Relaxed point defects in SbNa2Li (F-43m)

Each is one defect in a periodic cell, named by the atoms that it adds and removes. Nearby atoms may have rearranged, and its site needn't be the most stable one. Unless it was free, the lattice is the bulk crystal's, which may come from another functional.

One interstitial H atom (HLi12Na24Sb12, charge +1), relaxed in r2SCAN+rVV10:
49
Lattice="0 7.1305 -7.1305 0 -7.1305 -7.1305 -10.6957 0 -3.5652" pbc="T T T"
Sb -7.163 0.024 -14.229
Na -3.647 0.027 -14.213
Na -8.908 -1.795 -12.469
Li -5.347 -1.785 -12.462
Na -1.772 -1.81 -12.467
Li -8.887 1.782 -12.484
Na -5.392 1.805 -12.433
Li -2.003 1.994 -12.255
Sb -7.14 -3.586 -10.687
Na -3.561 -3.575 -10.697
Sb -0.002 -3.577 -10.671
Na -7.15 -0.011 -10.691
Sb -3.549 0.012 -10.723
Na -10.688 3.475 -10.694
Sb -0.032 3.546 -10.704
Sb -7.162 3.606 -10.665
Na -0.017 0.008 -10.572
Na -3.73 3.678 -10.586
Li -5.312 -5.381 -8.954
Li -1.829 5.308 -8.952
Na -8.93 -5.359 -8.916
Na -1.776 -5.355 -8.911
Li -8.882 -1.794 -8.927
Na -5.327 -1.778 -8.931
Li -1.788 -1.792 -8.908
Na -8.903 1.783 -8.907
Li -5.35 1.769 -8.889
Na -1.828 1.803 -8.895
Na -5.4 5.401 -8.853
Li -8.862 5.306 -8.823
Na -7.017 -3.666 -7.25
Sb -7.095 0.008 -7.152
Sb -3.566 -3.594 -7.122
Na -0.022 -3.459 -7.112
Na -3.555 0.001 -7.126
Sb -0.016 0 -7.119
Na -7.078 3.557 -7.107
Sb -3.582 3.589 -7.12
H -0.777 -6 -6.567
Na -8.775 -1.915 -5.528
Li -5.352 -1.775 -5.377
Li -8.841 1.803 -5.415
Na -1.828 -1.778 -5.328
Na -5.331 1.781 -5.34
Li -1.787 1.78 -5.339
Sb -10.529 -0.184 -3.714
Na -7.09 -0.004 -3.587
Na 0 -0.005 -3.639
Sb -3.573 -0.004 -3.527

One interstitial H atom (HLi12Na24Sb12, atomic moments summing to 0.4 μB), loosely relaxed in r2SCAN+rVV10:
49
Lattice="0 7.1305 -7.1305 0 -7.1305 -7.1305 -10.6957 0 -3.5652" pbc="T T T"
Sb -7.163 0.033 -14.314
Na -3.582 -0.049 -14.208
Li -1.663 1.961 -12.611
Na -8.86 -1.74 -12.543
Li -8.918 1.768 -12.528
Na -5.365 1.765 -12.485
Na -1.83 -1.902 -12.438
Li -5.344 -1.835 -12.439
Na -10.633 -3.202 -10.75
Sb -7.164 -3.564 -10.69
Na -7.159 0.029 -10.691
Sb -3.581 -0.025 -10.718
Na -0.061 -0.026 -10.716
Na -10.693 3.43 -10.725
Sb -7.124 3.523 -10.667
Na -3.607 3.522 -10.718
Sb -0.025 3.578 -10.661
Sb -10.688 6.813 -10.704
Na -3.577 -3.669 -10.598
Sb -0.014 -3.586 -10.635
Na -9.082 -5.321 -9.011
Li -5.334 -5.399 -8.893
Na -5.374 -1.773 -8.923
Li -1.859 -1.763 -8.937
Na -8.939 1.762 -8.862
Li -5.343 1.755 -8.91
Na -1.824 1.769 -8.933
Li -8.915 5.256 -8.876
Na -5.349 5.332 -8.9
Li -1.833 5.256 -8.896
Li -8.882 -1.745 -8.849
Na -1.702 -5.341 -8.729
Na -7.117 -3.663 -7.224
Sb -3.633 -3.543 -7.113
Sb -7.137 -0.002 -7.103
Na -3.601 0.004 -7.108
Sb -0.014 0.01 -7.136
Na -7.075 3.497 -7.12
Sb -3.614 3.508 -7.114
H -0.303 -5.19 -6.806
Na -8.828 -1.875 -5.381
Li -5.386 -1.816 -5.352
Na -1.829 -1.771 -5.32
Na -5.36 1.744 -5.289
Li -8.923 1.807 -5.325
Li -1.784 1.753 -5.307
Na -0.049 -0.051 -3.484
Na -7.163 -0.034 -3.497
Sb -3.548 0.01 -3.499

One interstitial H atom (HLi23Na46Sb23, charge -1), relaxed in r2SCAN+rVV10:
93
Lattice="-7.1305 10.6957 -3.5652 -10.6957 -7.1305 3.5652 7.1305 3.5652 10.6957" pbc="T T T"
Na -8.929 8.865 -1.815
Li -5.384 8.843 -1.719
Na -3.406 7.158 -0.155
Na -10.737 6.985 -0.142
Sb -0.017 0.04 0.05
Na -7.143 3.548 0.037
Sb -3.538 3.535 0.018
Sb -10.425 3.612 0.023
Sb -7.104 7.155 -0.002
Na -14.788 4.109 0.517
Na -12.717 2.05 1.359
Li -12.484 -1.835 1.718
Na -8.895 -1.746 1.745
Li -5.289 5.392 1.739
Na -1.781 5.387 1.741
Li -8.964 8.86 1.745
Li -5.358 -1.793 1.771
Li -8.868 1.792 1.754
Na -5.328 1.775 1.788
Li -1.815 1.79 1.783
Li -12.399 5.406 1.839
Na -8.834 5.402 1.829
Na -5.298 8.908 1.752
Na -10.725 3.455 3.436
Na -10.695 -3.529 3.507
Sb -3.549 -0.016 3.543
Sb -10.725 0.07 3.496
Sb -10.72 7.134 3.535
Sb -3.532 7.162 3.544
Sb -7.192 -3.53 3.599
Na -0.07 -0.094 3.605
Na -7.126 0.026 3.58
Sb -7.095 3.546 3.569
Sb -14.267 3.632 3.589
Na -3.559 3.592 3.552
Sb -0.1 3.694 3.641
Na -0.033 7.142 3.608
Na -7.073 7.181 3.56
Na -3.543 10.694 3.559
Na -5.32 -1.788 5.297
Li -12.467 1.792 5.34
Na -1.8 1.801 5.33
Li -8.88 5.349 5.276
Na -5.318 5.344 5.329
Li -5.334 8.892 5.301
Li -8.929 -1.721 5.361
Na -8.932 1.816 5.365
Li -5.364 1.823 5.354
Li 1.769 1.798 5.374
Na -12.415 5.336 5.37
Li -1.819 5.383 5.378
Na 1.807 5.359 5.352
Na -1.778 8.941 5.385
Li -1.774 12.474 5.359
Na -9.128 -5.127 5.597
Sb -7.157 7.175 6.866
Na 0.155 10.74 7.016
Sb -7.112 -0.021 7.098
Na -3.581 0.033 7.069
Sb 0.014 0.023 7.065
Sb -3.572 3.562 7.14
Na -0.028 3.579 7.113
Sb 3.58 3.561 7.128
Sb -0.008 7.114 7.112
Na -7.044 -3.508 7.176
Sb -10.627 3.615 7.202
Na -7.141 3.639 7.17
Na -10.549 7.007 7.18
Na -3.602 7.17 7.187
Sb -3.622 10.644 7.17
Na -1.812 -1.731 8.825
Li -8.87 1.744 8.917
Na -5.323 1.762 8.897
Li -1.762 1.771 8.925
Na 1.781 1.764 8.889
Na -1.769 5.323 8.891
Li 1.779 5.336 8.91
Li -1.698 8.893 8.892
Li -5.275 -1.8 8.953
Na 1.748 8.839 8.953
Li -5.519 5.542 9.098
Na -8.49 5.604 9.158
Na -5.592 8.512 9.156
H -6.523 6.544 10.099
Na 0.122 -0.103 10.702
Na -7.136 -0.01 10.689
Sb -3.536 -0.002 10.69
Sb -7.152 3.311 10.727
Sb 0.038 3.55 10.677
Na -3.605 3.614 10.719
Na 3.554 3.558 10.686
Li -1.803 -1.713 12.368
Na -5.324 -1.803 12.451
